Relaxed structures from a DFT study of an adlayer of atomic H on Si-terminated NiSi2(111)

They can include metastable forms and reference structures, such as a clean host or a free molecule. Learned potentials proposed many of the starting structures, and made any amorphous part.

A slab (H6Ni36Si72), relaxed in rev-vdW-DF2 with the first 54 atoms held:
114
Lattice="11.5344 0 0 -5.7672 9.9891 0 0 0 25" pbc="T T F"
Si 0 2.22 6
Si 3.845 2.22 6
Si 7.69 2.22 6
Si -1.922 5.55 6
Si 1.922 5.55 6
Si 5.767 5.55 6
Si -3.845 8.879 6
Si 0 8.879 6
Si 3.845 8.879 6
Ni 1.922 1.11 6.785
Ni 5.767 1.11 6.785
Ni 9.612 1.11 6.785
Ni 0 4.44 6.785
Ni 3.845 4.44 6.785
Ni 7.69 4.44 6.785
Ni -1.922 7.769 6.785
Ni 1.922 7.769 6.785
Ni 5.767 7.769 6.785
Si 0 0 7.57
Si 3.845 0 7.57
Si 7.69 0 7.57
Si -1.922 3.33 7.57
Si 1.922 3.33 7.57
Si 5.767 3.33 7.57
Si -3.845 6.659 7.57
Si 0 6.659 7.57
Si 3.845 6.659 7.57
Si 1.922 1.11 9.139
Si 5.767 1.11 9.139
Si 9.612 1.11 9.139
Si 0 4.44 9.139
Si 3.845 4.44 9.139
Si 7.69 4.44 9.139
Si -1.922 7.769 9.139
Si 1.922 7.769 9.139
Si 5.767 7.769 9.139
Ni 0 0 9.924
Ni 3.845 0 9.924
Ni 7.69 0 9.924
Ni -1.922 3.33 9.924
Ni 1.922 3.33 9.924
Ni 5.767 3.33 9.924
Ni -3.845 6.659 9.924
Ni 0 6.659 9.924
Ni 3.845 6.659 9.924
Si 0 2.22 10.709
Si 3.845 2.22 10.709
Si 7.69 2.22 10.709
Si -1.922 5.55 10.709
Si 1.922 5.55 10.709
Si 5.767 5.55 10.709
Si -3.845 8.879 10.709
Si 0 8.879 10.709
Si 3.845 8.879 10.709
Si -1.885 3.312 12.282
Si 1.948 3.313 12.279
Si 5.8 3.311 12.29
Si -3.809 6.637 12.274
Si 0.031 6.645 12.268
Si 3.873 6.639 12.274
Si -5.737 9.972 12.292
Si -1.899 9.97 12.288
Si 1.959 9.973 12.289
Ni -1.871 5.528 13.047
Ni 1.941 5.529 13.047
Ni 5.802 5.532 13.033
Ni 3.874 8.845 13.05
Ni 0.031 8.855 13.036
Ni 0.035 2.22 13.067
Ni 3.867 2.208 13.067
Ni 7.735 2.21 13.07
Ni -3.811 8.84 13.05
Si 1.95 1.073 13.813
Si 5.801 1.086 13.755
Si 9.656 1.077 13.813
Si 3.881 4.432 13.812
Si 7.727 4.434 13.815
Si -1.884 7.74 13.842
Si 1.955 7.742 13.84
Si 0.037 4.421 13.876
Si 5.8 7.739 13.86
Si -1.86 5.52 15.427
Si 1.964 5.522 15.427
Si 5.821 5.516 15.438
Si 0.053 8.885 15.435
Si 0.051 2.178 15.501
Si 3.884 2.188 15.519
Si 7.758 2.187 15.52
Si -3.795 8.815 15.462
Si 3.902 8.814 15.462
Ni 5.821 1.096 15.992
Ni 1.962 1.037 16.068
Ni 9.677 1.036 16.069
Ni 3.885 4.429 16.075
Ni 7.757 4.427 16.078
Ni -1.842 7.717 16.131
Ni 1.952 7.719 16.13
Ni 0.053 4.403 16.196
Ni 5.822 7.712 16.167
Si 2.003 3.249 16.912
Si 9.64 3.248 16.912
Si 5.822 3.295 16.881
Si -3.781 6.606 16.906
Si 3.885 6.604 16.909
Si 0.056 6.674 16.902
Si -5.714 9.952 16.925
Si -1.853 9.96 16.888
Si 1.962 9.96 16.89
H 0.047 5.161 17.658
H 3.988 0.072 18.387
H 7.641 0.071 18.388
H 2.036 3.195 18.413
H 5.811 3.182 18.381
H 9.612 3.19 18.413

A slab (H9Ni36Si72), relaxed in rev-vdW-DF2 with the first 54 atoms held:
117
Lattice="11.5344 0 0 -5.7672 9.9891 0 0 0 25" pbc="T T F"
Si 0 2.22 6
Si 3.845 2.22 6
Si 7.69 2.22 6
Si -1.922 5.55 6
Si 1.922 5.55 6
Si 5.767 5.55 6
Si -3.845 8.879 6
Si 0 8.879 6
Si 3.845 8.879 6
Ni 1.922 1.11 6.785
Ni 5.767 1.11 6.785
Ni 9.612 1.11 6.785
Ni 0 4.44 6.785
Ni 3.845 4.44 6.785
Ni 7.69 4.44 6.785
Ni -1.922 7.769 6.785
Ni 1.922 7.769 6.785
Ni 5.767 7.769 6.785
Si 0 0 7.57
Si 3.845 0 7.57
Si 7.69 0 7.57
Si -1.922 3.33 7.57
Si 1.922 3.33 7.57
Si 5.767 3.33 7.57
Si -3.845 6.659 7.57
Si 0 6.659 7.57
Si 3.845 6.659 7.57
Si 1.922 1.11 9.139
Si 5.767 1.11 9.139
Si 9.612 1.11 9.139
Si 0 4.44 9.139
Si 3.845 4.44 9.139
Si 7.69 4.44 9.139
Si -1.922 7.769 9.139
Si 1.922 7.769 9.139
Si 5.767 7.769 9.139
Ni 0 0 9.924
Ni 3.845 0 9.924
Ni 7.69 0 9.924
Ni -1.922 3.33 9.924
Ni 1.922 3.33 9.924
Ni 5.767 3.33 9.924
Ni -3.845 6.659 9.924
Ni 0 6.659 9.924
Ni 3.845 6.659 9.924
Si 0 2.22 10.709
Si 3.845 2.22 10.709
Si 7.69 2.22 10.709
Si -1.922 5.55 10.709
Si 1.922 5.55 10.709
Si 5.767 5.55 10.709
Si -3.845 8.879 10.709
Si 0 8.879 10.709
Si 3.845 8.879 10.709
Si -1.895 3.313 12.294
Si 1.95 3.313 12.294
Si 5.795 3.313 12.294
Si -3.817 6.643 12.294
Si 0.027 6.643 12.294
Si 3.872 6.643 12.294
Si -5.74 9.973 12.294
Si -1.895 9.973 12.294
Si 1.95 9.973 12.294
Ni 0.029 2.203 13.037
Ni 3.873 2.203 13.037
Ni 7.718 2.203 13.037
Ni -1.894 5.533 13.037
Ni 1.951 5.533 13.037
Ni 5.796 5.532 13.037
Ni -3.816 8.862 13.037
Ni 0.029 8.862 13.037
Ni 3.874 8.862 13.037
Si 1.952 1.092 13.788
Si 5.797 1.092 13.788
Si 9.642 1.092 13.788
Si 0.03 4.422 13.788
Si 3.875 4.422 13.788
Si 7.72 4.422 13.788
Si -1.892 7.751 13.788
Si 1.952 7.752 13.788
Si 5.797 7.752 13.788
Si 0.055 2.185 15.505
Si 3.9 2.185 15.505
Si 7.745 2.185 15.505
Si -1.867 5.515 15.505
Si 1.977 5.515 15.505
Si 5.822 5.514 15.505
Si -3.79 8.844 15.505
Si 0.055 8.844 15.505
Si 3.9 8.844 15.505
Ni 1.977 1.075 16.029
Ni 5.822 1.075 16.029
Ni 9.666 1.075 16.029
Ni 0.054 4.405 16.029
Ni 3.899 4.405 16.029
Ni 7.744 4.405 16.029
Ni -1.868 7.735 16.029
Ni 1.977 7.735 16.029
Ni 5.822 7.735 16.029
Si -1.868 3.295 16.893
Si 1.977 3.295 16.893
Si 5.822 3.295 16.894
Si -3.79 6.624 16.894
Si 0.055 6.624 16.894
Si 3.9 6.624 16.894
Si -5.712 9.954 16.894
Si -1.868 9.954 16.894
Si 1.977 9.954 16.893
H -1.879 3.3 18.397
H 1.967 3.3 18.397
H 5.812 3.3 18.397
H -3.8 6.63 18.398
H 0.044 6.628 18.397
H 3.889 6.63 18.397
H -5.722 9.959 18.397
H -1.878 9.959 18.397
H 1.967 9.959 18.397

A slab (H9Ni36Si72), relaxed in rev-vdW-DF2 with the first 54 atoms held:
117
Lattice="11.5344 0 0 -5.7672 9.9891 0 0 0 25" pbc="T T F"
Si 0 2.22 6
Si 3.845 2.22 6
Si 7.69 2.22 6
Si -1.922 5.55 6
Si 1.922 5.55 6
Si 5.767 5.55 6
Si -3.845 8.879 6
Si 0 8.879 6
Si 3.845 8.879 6
Ni 1.922 1.11 6.785
Ni 5.767 1.11 6.785
Ni 9.612 1.11 6.785
Ni 0 4.44 6.785
Ni 3.845 4.44 6.785
Ni 7.69 4.44 6.785
Ni -1.922 7.769 6.785
Ni 1.922 7.769 6.785
Ni 5.767 7.769 6.785
Si 0 0 7.57
Si 3.845 0 7.57
Si 7.69 0 7.57
Si -1.922 3.33 7.57
Si 1.922 3.33 7.57
Si 5.767 3.33 7.57
Si -3.845 6.659 7.57
Si 0 6.659 7.57
Si 3.845 6.659 7.57
Si 1.922 1.11 9.139
Si 5.767 1.11 9.139
Si 9.612 1.11 9.139
Si 0 4.44 9.139
Si 3.845 4.44 9.139
Si 7.69 4.44 9.139
Si -1.922 7.769 9.139
Si 1.922 7.769 9.139
Si 5.767 7.769 9.139
Ni 0 0 9.924
Ni 3.845 0 9.924
Ni 7.69 0 9.924
Ni -1.922 3.33 9.924
Ni 1.922 3.33 9.924
Ni 5.767 3.33 9.924
Ni -3.845 6.659 9.924
Ni 0 6.659 9.924
Ni 3.845 6.659 9.924
Si 0 2.22 10.709
Si 3.845 2.22 10.709
Si 7.69 2.22 10.709
Si -1.922 5.55 10.709
Si 1.922 5.55 10.709
Si 5.767 5.55 10.709
Si -3.845 8.879 10.709
Si 0 8.879 10.709
Si 3.845 8.879 10.709
Si -1.887 3.317 12.287
Si 1.949 3.315 12.287
Si 5.797 3.312 12.291
Si -3.809 6.638 12.294
Si 0.03 6.648 12.271
Si 3.869 6.637 12.292
Si -5.738 9.974 12.305
Si -1.895 9.971 12.286
Si 1.954 9.971 12.284
Ni 3.876 2.201 13.038
Ni 7.724 2.203 13.037
Ni -1.871 5.534 13.041
Ni 1.936 5.531 13.039
Ni 5.8 5.527 13.037
Ni 0.032 8.864 13.018
Ni 0.031 2.223 13.072
Ni -3.803 8.851 13.052
Ni 3.864 8.85 13.052
Si 1.959 1.087 13.776
Si 5.801 1.089 13.786
Si 9.642 1.087 13.774
Si 3.873 4.423 13.786
Si 7.731 4.425 13.784
Si -1.875 7.747 13.825
Si 1.942 7.745 13.823
Si 5.8 7.744 13.782
Si 0.035 4.431 13.867
Si -1.863 5.521 15.447
Si 1.967 5.521 15.446
Si 0.053 8.886 15.418
Si 0.054 2.188 15.529
Si 3.903 2.189 15.499
Si 7.737 2.188 15.496
Si 5.82 5.51 15.505
Si -3.771 8.826 15.516
Si 3.88 8.825 15.514
Ni 1.982 1.062 16.014
Ni 5.82 1.09 16.031
Ni 9.658 1.062 16.013
Ni 3.886 4.414 16.025
Ni 7.752 4.414 16.025
Ni 5.821 7.73 16.022
Ni -1.83 7.717 16.093
Ni 1.938 7.718 16.091
Ni 0.053 4.414 16.18
Si 2.017 3.261 16.897
Si 5.821 3.305 16.904
Si 9.625 3.26 16.89
Si -3.795 6.619 16.902
Si 3.901 6.618 16.904
Si 0.054 6.707 16.947
Si -5.715 9.944 16.863
Si -1.858 9.964 16.899
Si 1.966 9.963 16.895
H 0.054 5.155 17.638
H 3.844 0.021 18.402
H 7.784 0.019 18.398
H 2.001 3.211 18.399
H 9.625 3.213 18.392
H 5.815 3.326 18.408
H -3.837 6.652 18.404
H 3.931 6.656 18.407
H -5.727 9.977 18.365

A slab (H9Ni36Si72), relaxed in rev-vdW-DF2 with the first 54 atoms held:
117
Lattice="11.5344 0 0 -5.7672 9.9891 0 0 0 25" pbc="T T F"
Si 0 2.22 6
Si 3.845 2.22 6
Si 7.69 2.22 6
Si -1.922 5.55 6
Si 1.922 5.55 6
Si 5.767 5.55 6
Si -3.845 8.879 6
Si 0 8.879 6
Si 3.845 8.879 6
Ni 1.922 1.11 6.785
Ni 5.767 1.11 6.785
Ni 9.612 1.11 6.785
Ni 0 4.44 6.785
Ni 3.845 4.44 6.785
Ni 7.69 4.44 6.785
Ni -1.922 7.769 6.785
Ni 1.922 7.769 6.785
Ni 5.767 7.769 6.785
Si 0 0 7.57
Si 3.845 0 7.57
Si 7.69 0 7.57
Si -1.922 3.33 7.57
Si 1.922 3.33 7.57
Si 5.767 3.33 7.57
Si -3.845 6.659 7.57
Si 0 6.659 7.57
Si 3.845 6.659 7.57
Si 1.922 1.11 9.139
Si 5.767 1.11 9.139
Si 9.612 1.11 9.139
Si 0 4.44 9.139
Si 3.845 4.44 9.139
Si 7.69 4.44 9.139
Si -1.922 7.769 9.139
Si 1.922 7.769 9.139
Si 5.767 7.769 9.139
Ni 0 0 9.924
Ni 3.845 0 9.924
Ni 7.69 0 9.924
Ni -1.922 3.33 9.924
Ni 1.922 3.33 9.924
Ni 5.767 3.33 9.924
Ni -3.845 6.659 9.924
Ni 0 6.659 9.924
Ni 3.845 6.659 9.924
Si 0 2.22 10.709
Si 3.845 2.22 10.709
Si 7.69 2.22 10.709
Si -1.922 5.55 10.709
Si 1.922 5.55 10.709
Si 5.767 5.55 10.709
Si -3.845 8.879 10.709
Si 0 8.879 10.709
Si 3.845 8.879 10.709
Si -1.892 3.312 12.294
Si 1.958 3.308 12.288
Si 5.795 3.326 12.301
Si -3.812 6.648 12.285
Si 0.032 6.644 12.287
Si 3.876 6.641 12.29
Si -5.733 9.972 12.283
Si -1.89 9.973 12.279
Si 1.954 9.969 12.29
Ni 0.039 2.198 13.039
Ni 3.878 2.195 13.036
Ni -1.889 5.539 13.048
Ni 1.96 5.529 13.037
Ni -3.814 8.862 13.028
Ni 0.032 8.86 13.029
Ni 3.889 8.852 13.042
Ni 7.717 2.196 13.051
Ni 5.8 5.568 13.08
Si 1.96 1.085 13.824
Si 5.797 1.083 13.824
Si 9.651 1.084 13.779
Si 0.037 4.42 13.775
Si 3.88 4.413 13.785
Si 7.723 4.424 13.771
Si -1.888 7.756 13.814
Si 1.953 7.752 13.783
Si 5.816 7.779 13.884
Si -3.766 8.854 15.424
Si 0.068 2.186 15.478
Si 3.893 2.173 15.474
Si 7.74 2.172 15.513
Si -1.856 5.518 15.499
Si 1.971 5.506 15.495
Si 5.82 5.54 15.535
Si 0.048 8.844 15.462
Si 3.883 8.847 15.464
Ni 9.679 1.058 16.023
Ni 0.057 4.399 16.015
Ni 3.9 4.399 16.026
Ni 7.744 4.403 16.008
Ni 1.975 7.732 16.022
Ni 1.978 1.05 16.091
Ni 5.81 1.062 16.087
Ni -1.87 7.744 16.077
Ni 5.828 7.789 16.192
Si -1.864 3.29 16.867
Si 1.977 3.292 16.896
Si 5.821 3.293 16.878
Si -3.754 6.595 16.901
Si 0.063 6.621 16.899
Si 3.863 6.6 16.899
Si -1.865 9.947 16.937
Si 1.976 9.941 16.89
Si 0.055 0.048 16.996
H 5.861 8.284 17.643
H -1.892 3.299 18.37
H 1.938 3.341 18.399
H 5.869 3.375 18.378
H -3.752 6.508 18.401
H 0.063 6.57 18.402
H 3.853 6.585 18.401
H 2.074 9.956 18.391
H -0.039 0.335 18.471

A slab (H9Ni36Si72), relaxed in rev-vdW-DF2 with the first 54 atoms held:
117
Lattice="11.5344 0 0 -5.7672 9.9891 0 0 0 25" pbc="T T F"
Si 0 2.22 6
Si 3.845 2.22 6
Si 7.69 2.22 6
Si -1.922 5.55 6
Si 1.922 5.55 6
Si 5.767 5.55 6
Si -3.845 8.879 6
Si 0 8.879 6
Si 3.845 8.879 6
Ni 1.922 1.11 6.785
Ni 5.767 1.11 6.785
Ni 9.612 1.11 6.785
Ni 0 4.44 6.785
Ni 3.845 4.44 6.785
Ni 7.69 4.44 6.785
Ni -1.922 7.769 6.785
Ni 1.922 7.769 6.785
Ni 5.767 7.769 6.785
Si 0 0 7.57
Si 3.845 0 7.57
Si 7.69 0 7.57
Si -1.922 3.33 7.57
Si 1.922 3.33 7.57
Si 5.767 3.33 7.57
Si -3.845 6.659 7.57
Si 0 6.659 7.57
Si 3.845 6.659 7.57
Si 1.922 1.11 9.139
Si 5.767 1.11 9.139
Si 9.612 1.11 9.139
Si 0 4.44 9.139
Si 3.845 4.44 9.139
Si 7.69 4.44 9.139
Si -1.922 7.769 9.139
Si 1.922 7.769 9.139
Si 5.767 7.769 9.139
Ni 0 0 9.924
Ni 3.845 0 9.924
Ni 7.69 0 9.924
Ni -1.922 3.33 9.924
Ni 1.922 3.33 9.924
Ni 5.767 3.33 9.924
Ni -3.845 6.659 9.924
Ni 0 6.659 9.924
Ni 3.845 6.659 9.924
Si 0 2.22 10.709
Si 3.845 2.22 10.709
Si 7.69 2.22 10.709
Si -1.922 5.55 10.709
Si 1.922 5.55 10.709
Si 5.767 5.55 10.709
Si -3.845 8.879 10.709
Si 0 8.879 10.709
Si 3.845 8.879 10.709
Si -1.896 3.303 12.287
Si 1.953 3.309 12.296
Si 5.8 3.307 12.288
Si -3.814 6.641 12.293
Si 0.032 6.643 12.29
Si 3.876 6.643 12.283
Si -5.737 9.966 12.286
Si -1.889 9.986 12.302
Si 1.949 9.966 12.275
Ni 0.024 2.19 13.049
Ni 7.72 2.187 13.03
Ni -1.892 5.525 13.04
Ni 1.966 5.532 13.045
Ni 5.795 5.526 13.035
Ni -3.812 8.855 13.043
Ni 0.037 8.859 13.032
Ni 3.872 8.861 13.023
Ni 3.885 2.232 13.086
Si 1.958 1.087 13.775
Si 5.806 1.084 13.823
Si 9.639 1.081 13.821
Si 0.035 4.417 13.766
Si 7.719 4.405 13.778
Si -1.881 7.749 13.797
Si 5.791 7.749 13.793
Si 1.96 7.752 13.821
Si 3.884 4.443 13.872
Si 3.891 8.845 15.439
Si 0.037 2.159 15.504
Si 3.915 2.2 15.539
Si 7.75 2.163 15.458
Si -1.87 5.509 15.503
Si 1.956 5.526 15.462
Si 5.847 5.52 15.458
Si -3.792 8.837 15.51
Si 0.059 8.837 15.471
Ni 1.984 1.074 16.013
Ni 0.055 4.393 16.004
Ni 7.743 4.389 16.02
Ni -1.866 7.727 16.041
Ni 5.811 7.717 16.038
Ni 5.834 1.058 16.082
Ni 9.653 1.052 16.087
Ni 1.984 7.722 16.088
Ni 3.904 4.46 16.175
Si -1.87 3.293 16.891
Si 1.942 3.271 16.87
Si 5.866 3.271 16.906
Si -3.785 6.613 16.895
Si 0.041 6.612 16.891
Si -5.706 9.937 16.9
Si -1.872 9.936 16.892
Si 1.977 9.943 16.926
Si 3.911 6.709 17
H 3.9 4.952 17.628
H 3.818 0.008 18.393
H 1.915 3.261 18.372
H 5.836 3.29 18.408
H -1.823 3.354 18.393
H 0.063 6.515 18.392
H 7.697 6.579 18.397
H -5.629 9.983 18.402
H 3.913 6.948 18.488

A slab (H12Ni36Si72), relaxed in rev-vdW-DF2 with the first 54 atoms held:
120
Lattice="11.5344 0 0 -5.7672 9.9891 0 0 0 25" pbc="T T F"
Si 0 2.22 6
Si 3.845 2.22 6
Si 7.69 2.22 6
Si -1.922 5.55 6
Si 1.922 5.55 6
Si 5.767 5.55 6
Si -3.845 8.879 6
Si 0 8.879 6
Si 3.845 8.879 6
Ni 1.922 1.11 6.785
Ni 5.767 1.11 6.785
Ni 9.612 1.11 6.785
Ni 0 4.44 6.785
Ni 3.845 4.44 6.785
Ni 7.69 4.44 6.785
Ni -1.922 7.769 6.785
Ni 1.922 7.769 6.785
Ni 5.767 7.769 6.785
Si 0 0 7.57
Si 3.845 0 7.57
Si 7.69 0 7.57
Si -1.922 3.33 7.57
Si 1.922 3.33 7.57
Si 5.767 3.33 7.57
Si -3.845 6.659 7.57
Si 0 6.659 7.57
Si 3.845 6.659 7.57
Si 1.922 1.11 9.139
Si 5.767 1.11 9.139
Si 9.612 1.11 9.139
Si 0 4.44 9.139
Si 3.845 4.44 9.139
Si 7.69 4.44 9.139
Si -1.922 7.769 9.139
Si 1.922 7.769 9.139
Si 5.767 7.769 9.139
Ni 0 0 9.924
Ni 3.845 0 9.924
Ni 7.69 0 9.924
Ni -1.922 3.33 9.924
Ni 1.922 3.33 9.924
Ni 5.767 3.33 9.924
Ni -3.845 6.659 9.924
Ni 0 6.659 9.924
Ni 3.845 6.659 9.924
Si 0 2.22 10.709
Si 3.845 2.22 10.709
Si 7.69 2.22 10.709
Si -1.922 5.55 10.709
Si 1.922 5.55 10.709
Si 5.767 5.55 10.709
Si -3.845 8.879 10.709
Si 0 8.879 10.709
Si 3.845 8.879 10.709
Si -1.896 3.304 12.283
Si 1.974 3.298 12.289
Si 5.8 3.332 12.293
Si -3.797 6.63 12.292
Si 0.033 6.641 12.283
Si 3.871 6.634 12.283
Si -5.735 9.974 12.279
Si -1.896 9.965 12.282
Si 1.955 9.968 12.28
Ni 0.035 2.211 13.032
Ni 7.711 2.188 13.039
Ni 1.945 5.516 13.04
Ni -3.824 8.853 13.036
Ni 0.033 8.868 13.036
Ni 3.886 8.853 13.028
Ni 3.91 2.178 13.072
Ni -1.859 5.507 13.076
Ni 5.8 5.567 13.078
Si 1.957 1.086 13.776
Si 9.648 1.085 13.77
Si 3.88 4.417 13.772
Si 7.724 4.413 13.764
Si -1.888 7.746 13.757
Si 1.957 7.746 13.761
Si 5.822 1.073 13.869
Si 0.054 4.402 13.869
Si 5.802 7.77 13.867
Si 0.05 2.171 15.424
Si 7.749 2.187 15.444
Si 1.981 5.512 15.447
Si -3.786 8.846 15.441
Si 0.05 8.829 15.437
Si 3.881 8.847 15.418
Si 3.922 2.161 15.496
Si -1.845 5.493 15.507
Si 5.814 5.545 15.512
Ni 1.962 1.069 16.028
Ni 9.66 1.062 16.023
Ni 3.886 4.396 16.017
Ni 7.739 4.401 16.005
Ni -1.871 7.729 15.999
Ni 1.969 7.735 16.008
Ni 5.863 1.041 16.187
Ni 0.09 4.371 16.187
Ni 5.809 7.791 16.183
Si 2.035 3.25 16.945
Si 5.818 3.33 16.877
Si 9.626 3.268 16.882
Si -3.759 6.602 16.868
Si 3.856 6.603 16.88
Si 0.049 6.661 16.876
Si -1.907 9.925 16.882
Si 2.04 9.905 16.946
Si 0.045 0.049 16.965
H 6.228 0.824 17.648
H 5.784 8.284 17.635
H 0.432 4.145 17.651
H 0.043 0.352 18.44
H 2.256 3.135 18.429
H 9.548 3.249 18.383
H 5.808 3.383 18.379
H -3.736 6.579 18.371
H 3.81 6.561 18.382
H 0.034 6.731 18.377
H 2.271 9.768 18.427
H -1.972 9.902 18.384

A slab (H12Ni36Si72), relaxed in rev-vdW-DF2 with the first 54 atoms held:
120
Lattice="11.5344 0 0 -5.7672 9.9891 0 0 0 25" pbc="T T F"
Si 0 2.22 6
Si 3.845 2.22 6
Si 7.69 2.22 6
Si -1.922 5.55 6
Si 1.922 5.55 6
Si 5.767 5.55 6
Si -3.845 8.879 6
Si 0 8.879 6
Si 3.845 8.879 6
Ni 1.922 1.11 6.785
Ni 5.767 1.11 6.785
Ni 9.612 1.11 6.785
Ni 0 4.44 6.785
Ni 3.845 4.44 6.785
Ni 7.69 4.44 6.785
Ni -1.922 7.769 6.785
Ni 1.922 7.769 6.785
Ni 5.767 7.769 6.785
Si 0 0 7.57
Si 3.845 0 7.57
Si 7.69 0 7.57
Si -1.922 3.33 7.57
Si 1.922 3.33 7.57
Si 5.767 3.33 7.57
Si -3.845 6.659 7.57
Si 0 6.659 7.57
Si 3.845 6.659 7.57
Si 1.922 1.11 9.139
Si 5.767 1.11 9.139
Si 9.612 1.11 9.139
Si 0 4.44 9.139
Si 3.845 4.44 9.139
Si 7.69 4.44 9.139
Si -1.922 7.769 9.139
Si 1.922 7.769 9.139
Si 5.767 7.769 9.139
Ni 0 0 9.924
Ni 3.845 0 9.924
Ni 7.69 0 9.924
Ni -1.922 3.33 9.924
Ni 1.922 3.33 9.924
Ni 5.767 3.33 9.924
Ni -3.845 6.659 9.924
Ni 0 6.659 9.924
Ni 3.845 6.659 9.924
Si 0 2.22 10.709
Si 3.845 2.22 10.709
Si 7.69 2.22 10.709
Si -1.922 5.55 10.709
Si 1.922 5.55 10.709
Si 5.767 5.55 10.709
Si -3.845 8.879 10.709
Si 0 8.879 10.709
Si 3.845 8.879 10.709
Si -1.889 3.313 12.281
Si 1.958 3.311 12.28
Si 5.805 3.316 12.286
Si -3.809 6.642 12.276
Si 0.034 6.64 12.279
Si 3.865 6.629 12.296
Si 1.96 9.947 12.311
Si -5.736 9.971 12.284
Si -1.884 9.969 12.28
Ni 0.036 2.212 13.03
Ni 3.884 2.202 13.035
Ni 7.727 2.202 13.03
Ni -1.878 5.538 13.031
Ni 5.811 5.544 13.043
Ni -3.807 8.854 13.017
Ni 1.927 5.508 13.078
Ni 0.004 8.836 13.083
Ni 3.917 8.837 13.09
Si 1.959 1.09 13.751
Si 5.805 1.086 13.774
Si 9.653 1.092 13.779
Si 3.884 4.421 13.767
Si 7.735 4.425 13.783
Si 1.957 7.74 13.773
Si 0.015 4.408 13.863
Si -1.911 7.736 13.866
Si 5.84 7.739 13.878
Si 0.066 2.184 15.43
Si -1.874 5.512 15.406
Si -3.776 8.892 15.384
Si 3.928 2.202 15.467
Si 7.75 2.174 15.457
Si 1.965 5.493 15.511
Si 5.838 5.496 15.45
Si 0.039 8.839 15.521
Si 3.941 8.832 15.541
Ni 1.994 1.093 15.993
Ni 5.834 1.075 16.02
Ni 9.694 1.088 16.029
Ni 3.918 4.415 16.011
Ni 7.778 4.408 16.037
Ni 1.989 7.734 16.013
Ni 0.009 4.384 16.174
Ni -1.937 7.712 16.181
Ni 5.927 7.718 16.195
Si 0.077 0.028 16.882
Si 3.913 0.028 16.882
Si 2.032 3.28 16.881
Si 5.837 3.285 16.88
Si 3.892 6.611 16.87
Si 0.096 6.654 16.886
Si 1.991 9.963 16.866
Si 9.595 3.229 16.994
Si 7.747 6.493 17.113
H -0.473 4.127 17.618
H -2.466 7.533 17.637
H 6.423 7.576 17.656
H 3.88 0.032 18.385
H 0.09 0.08 18.385
H 2.034 3.28 18.384
H 5.837 3.347 18.383
H 3.87 6.627 18.372
H 0.097 6.682 18.387
H 1.995 9.94 18.37
H 9.328 3.108 18.473
H 7.736 6.063 18.56

A slab (H12Ni36Si72), relaxed in rev-vdW-DF2 with the first 54 atoms held:
120
Lattice="11.5344 0 0 -5.7672 9.9891 0 0 0 25" pbc="T T F"
Si 0 2.22 6
Si 3.845 2.22 6
Si 7.69 2.22 6
Si -1.922 5.55 6
Si 1.922 5.55 6
Si 5.767 5.55 6
Si -3.845 8.879 6
Si 0 8.879 6
Si 3.845 8.879 6
Ni 1.922 1.11 6.785
Ni 5.767 1.11 6.785
Ni 9.612 1.11 6.785
Ni 0 4.44 6.785
Ni 3.845 4.44 6.785
Ni 7.69 4.44 6.785
Ni -1.922 7.769 6.785
Ni 1.922 7.769 6.785
Ni 5.767 7.769 6.785
Si 0 0 7.57
Si 3.845 0 7.57
Si 7.69 0 7.57
Si -1.922 3.33 7.57
Si 1.922 3.33 7.57
Si 5.767 3.33 7.57
Si -3.845 6.659 7.57
Si 0 6.659 7.57
Si 3.845 6.659 7.57
Si 1.922 1.11 9.139
Si 5.767 1.11 9.139
Si 9.612 1.11 9.139
Si 0 4.44 9.139
Si 3.845 4.44 9.139
Si 7.69 4.44 9.139
Si -1.922 7.769 9.139
Si 1.922 7.769 9.139
Si 5.767 7.769 9.139
Ni 0 0 9.924
Ni 3.845 0 9.924
Ni 7.69 0 9.924
Ni -1.922 3.33 9.924
Ni 1.922 3.33 9.924
Ni 5.767 3.33 9.924
Ni -3.845 6.659 9.924
Ni 0 6.659 9.924
Ni 3.845 6.659 9.924
Si 0 2.22 10.709
Si 3.845 2.22 10.709
Si 7.69 2.22 10.709
Si -1.922 5.55 10.709
Si 1.922 5.55 10.709
Si 5.767 5.55 10.709
Si -3.845 8.879 10.709
Si 0 8.879 10.709
Si 3.845 8.879 10.709
Si -1.897 3.303 12.284
Si 1.967 3.304 12.284
Si 5.803 3.32 12.284
Si -3.8 6.634 12.284
Si 3.871 6.633 12.284
Si 0.036 6.65 12.284
Si -5.732 9.98 12.284
Si -1.897 9.963 12.284
Si 1.967 9.964 12.284
Ni 0.038 2.221 13.049
Ni 3.901 2.187 13.049
Ni 7.708 2.186 13.048
Ni -1.866 5.517 13.05
Ni 1.941 5.516 13.048
Ni 5.805 5.55 13.048
Ni -3.827 8.846 13.049
Ni 3.901 8.847 13.049
Ni 0.038 8.88 13.048
Si 1.961 1.087 13.761
Si 9.652 1.088 13.761
Si 3.884 4.418 13.761
Si 7.728 4.416 13.761
Si -1.883 7.747 13.761
Si 1.961 7.746 13.761
Si 5.808 1.086 13.867
Si 0.041 4.417 13.867
Si 5.808 7.745 13.867
Si 0.066 2.189 15.458
Si 3.911 2.181 15.458
Si 7.751 2.179 15.458
Si -1.856 5.512 15.459
Si 1.984 5.509 15.457
Si 5.833 5.517 15.458
Si -3.785 8.838 15.459
Si 0.066 8.847 15.458
Si 3.911 8.841 15.457
Ni 1.989 1.071 16.006
Ni 9.68 1.072 16.006
Ni 3.912 4.401 16.006
Ni 7.757 4.4 16.006
Ni -1.855 7.732 16.006
Ni 1.99 7.73 16.006
Ni 5.83 1.073 16.19
Ni 0.063 4.406 16.19
Ni 5.828 7.732 16.19
Si 0.067 0.011 16.888
Si 2.03 3.267 16.886
Si 5.834 3.341 16.888
Si 9.637 3.267 16.887
Si -3.736 6.597 16.885
Si 3.868 6.596 16.889
Si 0.067 6.672 16.888
Si -1.899 9.926 16.888
Si 2.032 9.927 16.886
H 5.816 1.079 17.688
H 0.058 4.421 17.688
H 5.804 7.734 17.688
H 0.059 0.136 18.385
H 2.123 3.213 18.385
H 9.524 3.211 18.384
H 5.826 3.468 18.385
H -3.644 6.545 18.384
H 3.749 6.536 18.386
H 0.058 6.804 18.385
H -2.015 9.87 18.385
H 2.125 9.874 18.384
